Computed properties of Ti3P2Te3 (P-62m)

Ti3P2Te3 was modelled from Ti3P2Se3 (P-62m; itself a randomly generated crystal) by replacing Se by Te.

How was it computed?
VASP relaxed the cell in PBE, with PBE PAW potentials (P, Ti_sv, Te), a 450 eV cutoff, Gaussian smearing of 0.1 eV. A copy was also relaxed with the machine-learned potential PET-OMAD-S.

Computing times, on virtual CPUs of a shared server
Method | k-points | One run
PBE (VASP) | 6×6×11 | 1.9 min on 1 CPU
r2SCAN (VASP) | 6×6×11 | 3.8 min on 1 CPU
PET-OMAD-S | n/a | under 1 s on 1 CPU
One run is the wall time to compute the 8-atom cell from scratch, at fixed geometry with those k-points, plus any analysis of its bands, orbitals and charges, which differs between methods.

The cell's proportions changed by 26% as it relaxed. A machine-learned potential finds that this structure, once disturbed, distorts and gains at least 292 meV per atom. The density of states is a broadened average over interpolated bands, and can be 20% or more from the value at the Fermi level itself. The orbitals' densities at the program's own Fermi level add up to more than the PBE density of states. Two such values in three are over 10% too low, and some by half. The formation energy's elemental references include orthorhombic P.

What does the calculation predict?
Formation energy (eV/atom): PBE gives −0.331, PET-OMAD-S gives −0.405
Volume per atom (Å³): PBE gives 20.14, PET-OMAD-S gives 19.51
Density of states at E_F (states/eV per atom): PBE gives 0.52

It has no band gap in PBE, and the states at the Fermi level are mainly Ti d.

What is known of its stability?
At 0 K, PET-OMAD-S finds a vibration that is very soft or unstable.

Where are the atoms?
The crystal is hexagonal (P-62m). Its primitive cell in POSCAR format:
Ti3P2Te3
1.0
7.924 0 0
-3.962 6.8624 0
0 0 2.9628
P Ti Te
2 3 3
Direct
0.6667 0.3333 0
0.3333 0.6667 0
0 0.5919 0.5
0.5919 0 0.5
0.4081 0.4081 0.5
0.7481 0.7481 0.5
0.2519 0 0.5
0 0.2519 0.5